Relaxed surfaces of Al5Ir10Be10Pt2Au16Cd2 (I4/m)

Miller indices refer to the conventional cell with roughly a = 6.5 Å, c = 30.1 Å. A slab's termination, or an adsorbate's site, needn't be the most stable one. Unless it was free, the lattice is the bulk crystal's, which may come from another functional.

A (001) slab (5 Al, 16 Au, 10 Be, 2 Cd, 10 Ir and 2 Pt atoms), relaxed in r2SCAN:
45
Lattice="6.4703 0 0 0 6.4703 0 0 0 27.3609" pbc="T T F"
Cd 0 0 7.111
Au 2.634 1.31 7.274
Au 5.16 2.634 7.274
Au 1.31 3.837 7.274
Au 3.837 5.16 7.274
Au 4.54 0.662 9.34
Au 0.662 1.93 9.34
Au 5.808 4.54 9.34
Au 1.93 5.808 9.34
Pt 3.235 3.235 9.443
Be 0 0 10.908
Be 2.602 1.361 10.885
Be 5.109 2.602 10.885
Be 1.361 3.869 10.885
Be 3.869 5.109 10.885
Ir 4.526 0.636 12.128
Ir 0.636 1.944 12.128
Ir 5.835 4.526 12.128
Ir 1.944 5.835 12.128
Ir 3.235 3.235 12.188
Al 0 0 13.68
Al 2.576 1.285 13.68
Al 5.186 2.576 13.68
Al 1.285 3.894 13.68
Al 3.894 5.186 13.68
Ir 4.526 0.636 15.233
Ir 0.636 1.944 15.233
Ir 3.235 3.235 15.173
Ir 5.835 4.526 15.233
Ir 1.944 5.835 15.233
Be 0 0 16.453
Be 2.602 1.361 16.476
Be 5.109 2.602 16.476
Be 1.361 3.869 16.476
Be 3.869 5.109 16.476
Pt 3.235 3.235 17.918
Au 4.54 0.662 18.021
Au 0.662 1.93 18.021
Au 5.808 4.54 18.021
Au 1.93 5.808 18.021
Au 2.634 1.31 20.087
Au 5.16 2.634 20.087
Au 1.31 3.837 20.087
Au 3.837 5.16 20.087
Cd 0 0 20.25

A (001) slab with H added as an adsorbate (5 Al, 16 Au, 10 Be, 2 Cd, 1 H, 10 Ir and 2 Pt atoms), relaxed in r2SCAN with the first 25 atoms held:
46
Lattice="6.4703 0 0 0 6.4703 0 0 0 27.3609" pbc="T T F"
Cd 0 0 5.861
Au 2.634 1.31 6.024
Au 5.16 2.634 6.024
Au 1.31 3.837 6.024
Au 3.837 5.16 6.024
Au 4.54 0.662 8.09
Au 0.662 1.93 8.09
Au 5.808 4.54 8.09
Au 1.93 5.808 8.09
Pt 3.235 3.235 8.193
Be 2.602 1.361 9.635
Be 5.109 2.602 9.635
Be 1.361 3.869 9.635
Be 3.869 5.109 9.635
Be 0 0 9.658
Ir 4.526 0.636 10.878
Ir 0.636 1.944 10.878
Ir 3.235 3.235 10.938
Ir 5.835 4.526 10.878
Ir 1.944 5.835 10.878
Al 0 0 12.43
Al 2.576 1.285 12.43
Al 5.186 2.576 12.43
Al 1.285 3.894 12.43
Al 3.894 5.186 12.43
Ir 3.235 3.237 13.931
Ir 4.525 0.636 13.969
Ir 0.636 1.943 13.998
Ir 5.835 4.526 13.97
Ir 1.944 5.836 14.003
Be 2.609 1.367 15.224
Be 5.11 2.605 15.209
Be 1.361 3.865 15.221
Be 3.878 5.119 15.241
Be 6.46 6.459 15.199
Pt 3.258 3.263 16.684
Au 4.524 0.658 16.76
Au 0.647 1.893 16.776
Au 5.831 4.564 16.759
Au 1.974 5.79 16.823
Au 2.617 1.317 18.829
Au 5.164 2.631 18.784
Au 1.313 3.817 18.802
Au 3.803 5.136 19.028
Cd 6.427 6.442 19.042
H 4.841 5.694 20.231

A (001) slab with H added as an adsorbate (5 Al, 16 Au, 10 Be, 2 Cd, 1 H, 10 Ir and 2 Pt atoms), relaxed in r2SCAN with the first 25 atoms held:
46
Lattice="6.4703 0 0 0 6.4703 0 0 0 27.3609" pbc="T T F"
Cd 0 0 5.861
Au 2.634 1.31 6.024
Au 5.16 2.634 6.024
Au 1.31 3.837 6.024
Au 3.837 5.16 6.024
Au 4.54 0.662 8.09
Au 0.662 1.93 8.09
Au 5.808 4.54 8.09
Au 1.93 5.808 8.09
Pt 3.235 3.235 8.193
Be 2.602 1.361 9.635
Be 5.109 2.602 9.635
Be 1.361 3.869 9.635
Be 3.869 5.109 9.635
Be 0 0 9.658
Ir 4.526 0.636 10.878
Ir 0.636 1.944 10.878
Ir 3.235 3.235 10.938
Ir 5.835 4.526 10.878
Ir 1.944 5.835 10.878
Al 0 0 12.43
Al 2.576 1.285 12.43
Al 5.186 2.576 12.43
Al 1.285 3.894 12.43
Al 3.894 5.186 12.43
Ir 3.235 3.238 13.916
Ir 4.526 0.636 13.993
Ir 0.636 1.943 13.998
Ir 5.835 4.526 13.997
Ir 1.944 5.834 13.976
Be 6.47 0.004 15.194
Be 2.601 1.36 15.209
Be 5.118 2.592 15.214
Be 1.364 3.876 15.226
Be 3.866 5.11 15.225
Pt 3.262 3.226 16.646
Au 4.521 0.616 16.779
Au 0.678 1.975 16.788
Au 5.806 4.541 16.806
Au 1.907 5.804 16.763
Au 2.629 1.321 18.804
Au 5.163 2.603 18.823
Au 3.845 5.158 18.897
Cd 6.46 0.003 18.985
Au 1.253 3.825 18.97
H 2.522 4.543 19.958

A (001) slab with O added as an adsorbate (5 Al, 16 Au, 10 Be, 2 Cd, 10 Ir, 1 O and 2 Pt atoms), relaxed in r2SCAN with the first 25 atoms held:
46
Lattice="6.4703 0 0 0 6.4703 0 0 0 27.3609" pbc="T T F"
Cd 0 0 5.861
Au 2.634 1.31 6.024
Au 5.16 2.634 6.024
Au 1.31 3.837 6.024
Au 3.837 5.16 6.024
Au 4.54 0.662 8.09
Au 0.662 1.93 8.09
Au 5.808 4.54 8.09
Au 1.93 5.808 8.09
Pt 3.235 3.235 8.193
Be 2.602 1.361 9.635
Be 5.109 2.602 9.635
Be 1.361 3.869 9.635
Be 3.869 5.109 9.635
Be 0 0 9.658
Ir 4.526 0.636 10.878
Ir 0.636 1.944 10.878
Ir 3.235 3.235 10.938
Ir 5.835 4.526 10.878
Ir 1.944 5.835 10.878
Al 0 0 12.43
Al 2.576 1.285 12.43
Al 5.186 2.576 12.43
Al 1.285 3.894 12.43
Al 3.894 5.186 12.43
Ir 3.235 3.232 13.923
Ir 4.527 0.634 13.965
Ir 0.631 1.945 13.991
Ir 5.836 4.529 13.993
Ir 1.947 5.834 13.988
Be 2.596 1.371 15.217
Be 5.119 2.614 15.221
Be 1.356 3.869 15.221
Be 3.865 5.094 15.226
Be 0.005 6.459 15.2
Au 4.541 0.66 16.717
Pt 3.237 3.244 16.661
Au 0.666 1.912 16.788
Au 5.788 4.52 16.807
Au 1.912 5.819 16.762
Au 2.621 1.292 18.834
Au 1.356 3.795 18.799
Au 3.792 5.175 18.83
Au 5.144 2.749 18.883
Cd 0.174 6.341 19.086
O 4.897 0.815 19.811
